Relaxed structures from a DFT study of NH3 adsorbed on TiN(111), with a full layer of NH in the places of the next N

They can include metastable forms and reference structures, such as a clean host or a free molecule. Learned potentials proposed many of the starting structures, and made any amorphous part.

A slab (H15N49O12Ti48), relaxed in r2SCAN+rVV10 with the first 48 atoms held:
124
Lattice="10.3475 0 0 -5.1737 8.9612 0 0 0 27" pbc="T T F"
O 1.725 0 5
O 6.898 0 5
O -0.862 1.494 5
O 4.311 1.494 5
O 1.725 2.987 5
O 6.898 2.987 5
O -0.862 4.481 5
O 4.311 4.481 5
O -3.449 5.974 5
O 1.725 5.974 5
O -0.862 7.468 5
O 4.311 7.468 5
Ti 3.449 0 5.95
Ti 8.623 0 5.95
Ti 0.862 1.494 5.95
Ti 6.036 1.494 5.95
Ti -1.725 2.987 5.95
Ti 3.449 2.987 5.95
Ti 0.862 4.481 5.95
Ti 6.036 4.481 5.95
Ti -1.725 5.974 5.95
Ti 3.449 5.974 5.95
Ti -4.311 7.468 5.95
Ti 0.862 7.468 5.95
N 0 0 7.17
N 5.174 0 7.17
N 2.587 1.494 7.17
N 7.761 1.494 7.17
N 0 2.987 7.17
N 5.174 2.987 7.17
N -2.587 4.481 7.17
N 2.587 4.481 7.17
N 0 5.974 7.17
N 5.174 5.974 7.17
N -2.587 7.468 7.17
N 2.587 7.468 7.17
Ti 1.725 0 8.389
Ti 6.898 0 8.389
Ti -0.862 1.494 8.389
Ti 4.311 1.494 8.389
Ti 1.725 2.987 8.389
Ti 6.898 2.987 8.389
Ti -0.862 4.481 8.389
Ti 4.311 4.481 8.389
Ti -3.449 5.974 8.389
Ti 1.725 5.974 8.389
Ti -0.862 7.468 8.389
Ti 4.311 7.468 8.389
N 3.449 0 9.611
N 8.623 0 9.609
N 0.862 1.494 9.611
N 6.036 1.494 9.609
N -1.724 2.988 9.611
N 3.448 2.988 9.611
N 0.862 4.481 9.612
N 6.036 4.481 9.611
N -1.724 5.974 9.612
N 3.449 5.974 9.611
N -4.311 7.468 9.611
N 0.862 7.467 9.611
Ti 0 0 10.832
Ti 5.174 0.003 10.833
Ti 2.586 1.494 10.834
Ti 7.758 1.491 10.831
Ti 0 2.991 10.839
Ti 5.173 2.987 10.832
Ti -2.585 4.483 10.838
Ti 2.588 4.482 10.837
Ti -0.001 5.974 10.841
Ti 5.174 5.974 10.834
Ti -2.586 7.469 10.836
Ti 2.589 7.47 10.833
N 6.9 0.002 12.05
N 9.485 1.492 12.047
N 6.898 2.986 12.047
N 1.725 -0.001 12.051
N 4.312 1.494 12.051
N 1.724 2.989 12.053
N -0.861 4.483 12.061
N 4.31 4.481 12.051
N -3.448 5.976 12.053
N 1.725 5.972 12.053
N -0.865 7.468 12.052
N 4.311 7.468 12.051
Ti 3.456 0.001 13.286
Ti 8.627 0.008 13.284
Ti 0.869 1.492 13.277
Ti 6.041 1.501 13.286
Ti -1.722 2.991 13.279
Ti 3.451 2.989 13.283
Ti 0.862 4.48 13.303
Ti 6.03 4.486 13.274
Ti -1.724 5.974 13.302
Ti 3.447 5.981 13.286
Ti -4.31 7.47 13.284
Ti 0.868 7.477 13.269
N 0.001 0.003 14.355
N 5.177 0 14.354
N 2.589 1.492 14.354
N 7.763 1.497 14.357
N 0.002 2.978 14.353
N 5.176 2.99 14.355
N 2.588 4.482 14.361
N 7.755 4.478 14.356
N 0.003 5.98 14.361
N 5.173 5.974 14.354
N -2.586 7.469 14.361
N 2.586 7.47 14.354
H 5.182 0.002 15.369
H 10.339 0.001 15.37
H 2.575 1.484 15.368
H 7.779 1.513 15.372
H -0.04 2.864 15.361
H 5.169 2.976 15.37
H 7.641 4.399 15.361
H 2.598 4.466 15.375
H 5.165 5.965 15.369
H 0.063 6.103 15.366
H -2.601 7.471 15.375
H 2.585 7.479 15.368
H -0.832 4.536 16.254
N -0.812 4.266 17.234
H 0.123 4.465 17.572
H -1.434 4.896 17.728

A slab (H15N49O12Ti48), relaxed in r2SCAN+rVV10 with the first 48 atoms held:
124
Lattice="10.3475 0 0 -5.1737 8.9612 0 0 0 27" pbc="T T F"
O 1.725 0 5
O 6.898 0 5
O -0.862 1.494 5
O 4.311 1.494 5
O 1.725 2.987 5
O 6.898 2.987 5
O -0.862 4.481 5
O 4.311 4.481 5
O -3.449 5.974 5
O 1.725 5.974 5
O -0.862 7.468 5
O 4.311 7.468 5
Ti 3.449 0 5.95
Ti 8.623 0 5.95
Ti 0.862 1.494 5.95
Ti 6.036 1.494 5.95
Ti -1.725 2.987 5.95
Ti 3.449 2.987 5.95
Ti 0.862 4.481 5.95
Ti 6.036 4.481 5.95
Ti -1.725 5.974 5.95
Ti 3.449 5.974 5.95
Ti -4.311 7.468 5.95
Ti 0.862 7.468 5.95
N 0 0 7.17
N 5.174 0 7.17
N 2.587 1.494 7.17
N 7.761 1.494 7.17
N 0 2.987 7.17
N 5.174 2.987 7.17
N -2.587 4.481 7.17
N 2.587 4.481 7.17
N 0 5.974 7.17
N 5.174 5.974 7.17
N -2.587 7.468 7.17
N 2.587 7.468 7.17
Ti 1.725 0 8.389
Ti 6.898 0 8.389
Ti -0.862 1.494 8.389
Ti 4.311 1.494 8.389
Ti 1.725 2.987 8.389
Ti 6.898 2.987 8.389
Ti -0.862 4.481 8.389
Ti 4.311 4.481 8.389
Ti -3.449 5.974 8.389
Ti 1.725 5.974 8.389
Ti -0.862 7.468 8.389
Ti 4.311 7.468 8.389
N 3.449 -0.001 9.611
N 8.624 0 9.61
N 0.862 1.494 9.61
N 6.036 1.494 9.609
N -1.725 2.988 9.61
N 3.45 2.988 9.61
N 0.862 4.481 9.61
N 6.037 4.481 9.611
N -1.725 5.975 9.612
N 3.45 5.975 9.611
N -4.311 7.468 9.612
N 0.862 7.467 9.611
Ti 0.001 0.003 10.837
Ti 5.176 0.002 10.833
Ti 2.587 1.496 10.833
Ti 7.761 1.493 10.832
Ti 0 2.988 10.834
Ti 5.173 2.984 10.832
Ti -2.586 4.483 10.838
Ti 2.586 4.481 10.832
Ti 0.001 5.975 10.835
Ti 5.177 5.976 10.839
Ti -2.587 7.467 10.841
Ti 2.587 7.468 10.833
N -0.862 1.493 12.05
N 4.313 1.496 12.05
N 6.897 2.987 12.048
N 4.311 4.48 12.048
N 1.723 0 12.053
N 6.898 0.001 12.051
N 1.725 2.988 12.051
N -0.861 4.483 12.052
N -3.448 5.976 12.062
N 1.724 5.974 12.05
N -0.861 7.466 12.052
N 4.313 7.469 12.052
Ti 3.454 0.011 13.27
Ti 8.623 0.002 13.282
Ti 0.868 1.495 13.285
Ti 6.039 1.501 13.286
Ti -1.717 2.984 13.271
Ti 3.454 2.995 13.284
Ti 0.863 4.483 13.284
Ti 6.038 4.487 13.285
Ti -1.725 5.975 13.3
Ti 3.446 5.98 13.278
Ti -4.312 7.468 13.301
Ti 0.859 7.474 13.286
N 0 0.001 14.36
N 5.172 0.002 14.354
N 2.589 1.494 14.354
N 7.762 1.497 14.355
N 0 2.986 14.355
N 5.175 2.991 14.358
N 2.588 4.483 14.355
N 7.761 4.476 14.359
N 0 5.975 14.361
N 5.163 5.973 14.351
N -2.584 7.474 14.358
N 2.585 7.469 14.354
H 5.172 0.004 15.369
H 10.323 0.003 15.374
H 2.595 1.499 15.368
H 7.756 1.48 15.369
H -0.002 2.974 15.369
H 5.174 3.007 15.372
H 7.784 4.326 15.362
H 2.594 4.478 15.369
H 5.097 5.901 15.362
H 0.011 5.964 15.375
H 2.587 7.45 15.368
H -2.509 7.572 15.365
H -3.402 5.987 16.275
N 6.567 6.045 17.217
H -3.947 7.029 17.398
H -3.05 5.753 17.855

A slab (H15N49O12Ti48), relaxed in r2SCAN+rVV10 with the first 48 atoms held:
124
Lattice="10.3475 0 0 -5.1737 8.9612 0 0 0 27" pbc="T T F"
O 1.725 0 5
O 6.898 0 5
O -0.862 1.494 5
O 4.311 1.494 5
O 1.725 2.987 5
O 6.898 2.987 5
O -0.862 4.481 5
O 4.311 4.481 5
O -3.449 5.974 5
O 1.725 5.974 5
O -0.862 7.468 5
O 4.311 7.468 5
Ti 3.449 0 5.95
Ti 8.623 0 5.95
Ti 0.862 1.494 5.95
Ti 6.036 1.494 5.95
Ti -1.725 2.987 5.95
Ti 3.449 2.987 5.95
Ti 0.862 4.481 5.95
Ti 6.036 4.481 5.95
Ti -1.725 5.974 5.95
Ti 3.449 5.974 5.95
Ti -4.311 7.468 5.95
Ti 0.862 7.468 5.95
N 0 0 7.17
N 5.174 0 7.17
N 2.587 1.494 7.17
N 7.761 1.494 7.17
N 0 2.987 7.17
N 5.174 2.987 7.17
N -2.587 4.481 7.17
N 2.587 4.481 7.17
N 0 5.974 7.17
N 5.174 5.974 7.17
N -2.587 7.468 7.17
N 2.587 7.468 7.17
Ti 1.725 0 8.389
Ti 6.898 0 8.389
Ti -0.862 1.494 8.389
Ti 4.311 1.494 8.389
Ti 1.725 2.987 8.389
Ti 6.898 2.987 8.389
Ti -0.862 4.481 8.389
Ti 4.311 4.481 8.389
Ti -3.449 5.974 8.389
Ti 1.725 5.974 8.389
Ti -0.862 7.468 8.389
Ti 4.311 7.468 8.389
N 3.449 0 9.611
N 8.623 0 9.611
N 0.862 1.493 9.611
N 6.036 1.494 9.61
N -1.725 2.988 9.61
N 3.45 2.987 9.61
N 0.862 4.481 9.61
N 6.036 4.482 9.611
N -1.725 5.974 9.611
N 3.45 5.974 9.611
N -4.312 7.468 9.612
N 0.863 7.468 9.61
Ti 0 0 10.837
Ti 5.176 0.001 10.832
Ti 2.587 1.495 10.834
Ti 7.761 1.496 10.834
Ti 0 2.988 10.833
Ti 5.173 2.987 10.833
Ti -2.586 4.481 10.837
Ti 2.587 4.479 10.834
Ti 0.002 5.975 10.833
Ti 5.175 5.977 10.839
Ti -2.589 7.468 10.838
Ti 2.587 7.469 10.836
N -0.863 1.495 12.05
N 4.312 1.495 12.05
N 4.311 4.479 12.05
N 1.724 5.974 12.05
N -0.861 7.468 12.048
N 6.898 0.001 12.051
N 1.725 2.988 12.051
N 6.899 2.987 12.051
N -0.862 4.481 12.051
N -3.45 5.977 12.058
N 4.315 7.469 12.056
N -3.451 8.959 12.053
Ti 3.452 0.007 13.276
Ti 8.624 0 13.281
Ti 0.869 1.499 13.277
Ti 6.04 1.496 13.283
Ti -1.719 2.986 13.285
Ti 3.453 2.993 13.288
Ti 0.863 4.485 13.283
Ti 6.041 4.482 13.283
Ti -1.725 5.979 13.286
Ti 3.446 5.979 13.277
Ti -4.308 7.471 13.308
Ti 0.86 7.472 13.286
N 0.002 0.002 14.364
N 5.173 0.001 14.354
N 2.589 1.495 14.353
N 7.764 1.492 14.357
N 0.001 2.986 14.356
N 5.175 2.989 14.357
N -2.585 4.479 14.355
N 2.588 4.483 14.356
N -0.001 5.976 14.356
N 5.171 5.97 14.359
N -2.579 7.471 14.354
N 2.585 7.467 14.353
H -0.044 0.111 15.372
H 2.581 1.458 15.367
H 7.747 1.484 15.371
H 0.004 2.983 15.371
H 5.166 2.962 15.371
H -2.574 4.466 15.369
H 2.571 4.47 15.37
H 5.088 5.871 15.364
H -0.012 5.972 15.371
H -2.517 7.506 15.367
H 2.575 7.457 15.368
H -0.023 8.95 15.368
H 6.03 7.404 16.402
N -3.851 7.238 17.29
H 6.611 6.234 17.365
H 5.857 7.514 18.026

A slab (H15N49O12Ti48), relaxed in rev-vdW-DF2 with the first 48 atoms held:
124
Lattice="10.362 0 0 -5.181 8.9737 0 0 0 27.0378" pbc="T T F"
O 1.727 0 5.007
O 6.908 0 5.007
O -0.863 1.496 5.007
O 4.317 1.496 5.007
O 1.727 2.991 5.007
O 6.908 2.991 5.007
O -0.863 4.487 5.007
O 4.317 4.487 5.007
O -3.454 5.982 5.007
O 1.727 5.982 5.007
O -0.863 7.479 5.007
O 4.317 7.479 5.007
Ti 3.454 0 5.958
Ti 8.635 0 5.958
Ti 0.863 1.496 5.958
Ti 6.045 1.496 5.958
Ti -1.727 2.991 5.958
Ti 3.454 2.991 5.958
Ti 0.863 4.487 5.958
Ti 6.045 4.487 5.958
Ti -1.727 5.982 5.958
Ti 3.454 5.982 5.958
Ti -4.317 7.479 5.958
Ti 0.863 7.479 5.958
N 0 0 7.18
N 5.181 0 7.18
N 2.591 1.496 7.18
N 7.772 1.496 7.18
N 0 2.991 7.18
N 5.181 2.991 7.18
N -2.591 4.487 7.18
N 2.591 4.487 7.18
N 0 5.982 7.18
N 5.181 5.982 7.18
N -2.591 7.479 7.18
N 2.591 7.479 7.18
Ti 1.727 0 8.401
Ti 6.908 0 8.401
Ti -0.863 1.496 8.401
Ti 4.317 1.496 8.401
Ti 1.727 2.991 8.401
Ti 6.908 2.991 8.401
Ti -0.863 4.487 8.401
Ti 4.317 4.487 8.401
Ti -3.454 5.982 8.401
Ti 1.727 5.982 8.401
Ti -0.863 7.479 8.401
Ti 4.317 7.479 8.401
N 3.454 0 9.624
N 8.634 0 9.623
N 0.864 1.496 9.623
N 6.044 1.495 9.624
N -1.727 2.993 9.623
N 3.454 2.991 9.623
N 0.864 4.488 9.624
N 6.045 4.488 9.623
N -1.726 5.984 9.625
N 3.454 5.983 9.623
N -4.317 7.479 9.624
N 0.863 7.478 9.625
Ti 0 0.002 10.848
Ti 2.589 1.499 10.85
Ti 7.773 1.498 10.849
Ti 0.001 2.991 10.849
Ti 5.183 2.994 10.848
Ti 2.593 4.488 10.848
Ti 5.181 5.984 10.849
Ti 5.181 -0.001 10.855
Ti -2.59 4.488 10.851
Ti -0.001 5.985 10.855
Ti -2.589 7.479 10.855
Ti 2.594 7.478 10.851
N 1.728 0.002 12.066
N 6.909 0 12.066
N -0.863 1.497 12.067
N 4.317 1.497 12.065
N 1.728 2.99 12.066
N 6.909 2.993 12.067
N -0.865 4.488 12.068
N 4.318 4.488 12.067
N -3.453 5.982 12.068
N 1.728 5.985 12.067
N -0.864 7.478 12.077
N 4.316 7.479 12.066
Ti 3.459 0.003 13.306
Ti 8.634 0.005 13.297
Ti 0.867 1.496 13.301
Ti 6.049 1.502 13.295
Ti -1.722 2.997 13.3
Ti 3.458 2.992 13.297
Ti 0.87 4.484 13.286
Ti 6.046 4.493 13.3
Ti -1.724 5.988 13.314
Ti 3.452 5.985 13.301
Ti 0.863 7.485 13.31
Ti 6.038 7.482 13.286
N 0.001 -0.001 14.381
N 5.187 0.012 14.374
N 2.592 1.496 14.384
N 7.773 1.498 14.38
N 0.003 2.993 14.38
N 5.182 2.993 14.38
N -2.589 4.489 14.387
N 2.589 4.487 14.38
N 0.004 5.981 14.385
N 5.181 5.986 14.381
N -2.593 7.481 14.385
N 2.59 7.48 14.385
H 5.192 0.044 15.4
H 2.606 1.487 15.408
H 7.753 1.484 15.403
H 0.002 2.976 15.404
H 5.178 2.967 15.404
H 2.593 4.466 15.404
H 7.759 4.466 15.41
H 0.064 5.853 15.398
H 5.169 5.976 15.404
H -2.729 7.483 15.399
H 2.586 7.486 15.409
H 5.165 8.967 15.404
H -0.861 7.434 16.433
N -0.591 7.88 17.316
H 0.066 7.249 17.782
H -1.426 7.92 17.904

A slab (H15N49O12Ti48), relaxed in vdW-DF2 with the first 48 atoms held:
124
Lattice="10.6041 0 0 -5.3021 9.1834 0 0 0 27.6696" pbc="T T F"
O 1.768 0 5.124
O 7.069 0 5.124
O -0.883 1.531 5.124
O 4.418 1.531 5.124
O 1.768 3.061 5.124
O 7.069 3.061 5.124
O -0.883 4.592 5.124
O 4.418 4.592 5.124
O -3.535 6.122 5.124
O 1.768 6.122 5.124
O -0.883 7.653 5.124
O 4.418 7.653 5.124
Ti 3.534 0 6.098
Ti 8.837 0 6.098
Ti 0.883 1.531 6.098
Ti 6.186 1.531 6.098
Ti -1.768 3.061 6.098
Ti 3.534 3.061 6.098
Ti 0.883 4.592 6.098
Ti 6.186 4.592 6.098
Ti -1.768 6.122 6.098
Ti 3.534 6.122 6.098
Ti -4.418 7.653 6.098
Ti 0.883 7.653 6.098
N 0 0 7.348
N 5.302 0 7.348
N 2.651 1.531 7.348
N 7.953 1.531 7.348
N 0 3.061 7.348
N 5.302 3.061 7.348
N -2.651 4.592 7.348
N 2.651 4.592 7.348
N 0 6.122 7.348
N 5.302 6.122 7.348
N -2.651 7.653 7.348
N 2.651 7.653 7.348
Ti 1.768 0 8.597
Ti 7.069 0 8.597
Ti -0.883 1.531 8.597
Ti 4.418 1.531 8.597
Ti 1.768 3.061 8.597
Ti 7.069 3.061 8.597
Ti -0.883 4.592 8.597
Ti 4.418 4.592 8.597
Ti -3.535 6.122 8.597
Ti 1.768 6.122 8.597
Ti -0.883 7.653 8.597
Ti 4.418 7.653 8.597
N 3.535 0 9.848
N 8.836 0 9.847
N 0.884 1.531 9.847
N 6.186 1.531 9.847
N -1.767 3.062 9.847
N 3.535 3.061 9.847
N 0.884 4.592 9.848
N 6.186 4.592 9.847
N -1.767 6.123 9.848
N 3.535 6.123 9.847
N -4.418 7.653 9.847
N 0.884 7.653 9.848
Ti 0 0.002 11.101
Ti 5.302 0 11.106
Ti 2.649 1.534 11.102
Ti 7.954 1.533 11.101
Ti 0 3.06 11.102
Ti 5.303 3.063 11.101
Ti -2.65 4.593 11.104
Ti 2.653 4.593 11.101
Ti 0 6.125 11.107
Ti 5.302 6.124 11.102
Ti -2.65 7.653 11.105
Ti 2.653 7.653 11.104
N 1.768 0.001 12.345
N 7.069 0 12.346
N -0.883 1.531 12.346
N 4.418 1.532 12.343
N 1.768 3.06 12.345
N 7.07 3.062 12.345
N -0.885 4.592 12.346
N 4.419 4.592 12.346
N -3.534 6.122 12.347
N 1.768 6.124 12.347
N 4.418 7.653 12.345
N -0.884 7.652 12.352
Ti 3.54 0.003 13.616
Ti 8.838 0.005 13.611
Ti 0.887 1.531 13.617
Ti 6.19 1.536 13.612
Ti -1.763 3.067 13.616
Ti 3.539 3.061 13.614
Ti 0.889 4.59 13.603
Ti 6.187 4.596 13.614
Ti -1.766 6.128 13.625
Ti 3.534 6.123 13.616
Ti 0.884 7.66 13.626
Ti 6.181 7.656 13.605
N 0.001 -0.001 14.694
N 5.305 0.008 14.688
N 2.652 1.53 14.696
N 7.954 1.532 14.693
N 0.002 3.062 14.694
N 5.303 3.061 14.693
N -2.651 4.592 14.698
N 2.651 4.591 14.693
N 0.002 6.119 14.696
N 5.301 6.124 14.694
N -2.653 7.655 14.698
N 2.651 7.654 14.699
H 5.294 0.042 15.708
H 2.663 1.52 15.715
H 7.941 1.524 15.712
H 5.3 3.044 15.713
H 0.003 3.054 15.713
H 2.65 4.575 15.712
H 7.942 4.575 15.718
H 0.027 6.041 15.711
H 5.299 6.118 15.714
H -2.731 7.674 15.714
H 2.67 7.662 15.718
H 5.297 9.179 15.714
H -0.897 7.579 17.055
H 0.608 7.566 17.687
N -0.302 8.018 17.755
H -0.683 7.787 18.67
